Relaxed structures: In0.6875Ga0.3125As/AlSb on In0.75Al0.25As(001)

Each layer is strained to the substrate's lattice, and an alloy is one quasirandom cell.

A superlattice of the two layers (Al24As24Ga6In18Sb24), relaxed in r2SCAN:
96
Lattice="8.4584 0 0 0 8.4584 0 0 0 36.7758" pbc="T T T"
In 0.005 0.007 0.732
Ga 4.227 0.008 0.686
In 0.005 4.224 0.67
In 4.225 4.225 0.662
As 6.223 0.017 2.147
As 2.238 0.006 2.163
As 2.119 4.226 2.202
As 6.342 4.214 2.184
In 2.16 2.119 3.745
In 6.299 2.119 3.743
In 2.163 6.343 3.73
In 6.303 6.342 3.684
As -0.001 2.106 5.233
As 8.44 6.357 5.182
As 4.257 6.243 5.312
As 4.231 2.222 5.362
Ga 4.25 4.256 6.777
In 8.434 4.254 6.753
In 4.251 8.441 6.754
In 8.429 8.438 6.751
As 2.217 4.329 8.178
As 2.112 8.362 8.237
As 6.339 0.003 8.326
As 6.238 4.23 8.266
In 2.148 2.123 9.629
Ga 6.302 2.116 9.643
Ga 2.152 6.342 9.618
Ga 6.309 6.344 9.63
As 0.002 6.317 10.901
As 8.357 2.138 10.989
As 4.23 6.427 11.025
As 4.322 2.027 11.113
In 4.25 4.251 12.524
In 8.434 4.254 12.514
Ga 4.253 8.434 12.496
In 8.44 8.432 12.462
As 6.255 8.43 13.947
As 2.207 8.454 13.9
As 2.11 4.228 14.023
As 6.345 4.247 14.074
In 2.134 2.079 15.511
In 6.325 2.077 15.527
In 2.134 6.373 15.516
In 6.325 6.374 15.573
As 0.005 2.088 17.07
As 4.224 2.102 17.11
As 0.015 6.366 17.088
As 4.213 6.351 17.129
Al 0.006 0.002 18.42
Al 4.223 0.002 18.437
Al 0.006 4.223 18.377
Al 4.224 4.223 18.418
Sb 2.11 0.003 20.006
Sb 6.348 0 19.993
Sb 2.104 4.224 19.983
Sb 6.355 4.226 19.971
Al 2.111 2.118 21.569
Al 6.348 2.118 21.558
Al 2.111 6.337 21.562
Al 6.348 6.338 21.556
Sb 4.233 2.116 23.137
Sb 8.456 2.115 23.143
Sb 4.231 6.341 23.134
Sb 8.457 6.342 23.14
Al -0.001 4.229 24.715
Al 4.231 4.229 24.713
Al -0.001 8.457 24.717
Al 4.231 8.457 24.715
Sb 2.114 0 26.295
Sb 6.346 -0.001 26.297
Sb 2.115 4.229 26.288
Sb 6.345 4.229 26.29
Al 2.112 2.119 27.869
Al 6.348 2.119 27.87
Al 2.112 6.339 27.868
Al 6.348 6.339 27.87
Sb 4.23 2.12 29.439
Sb 4.23 6.338 29.438
Sb 0.001 2.129 29.455
Sb 0.001 6.329 29.454
Al 4.231 4.23 31.023
Al 0 8.458 31.008
Al 4.231 8.457 31.001
Al 0 4.23 31.063
Sb 2.137 4.232 32.627
Sb 6.323 4.232 32.63
Sb 2.119 8.456 32.572
Sb 6.341 8.457 32.576
Al 2.136 2.09 34.174
Al 6.324 2.09 34.18
Al 2.136 6.37 34.184
Al 6.324 6.37 34.187
Sb 0.004 2.096 35.695
Sb 0.002 6.364 35.707
Sb 4.226 2.021 35.776
Sb 4.229 6.441 35.789
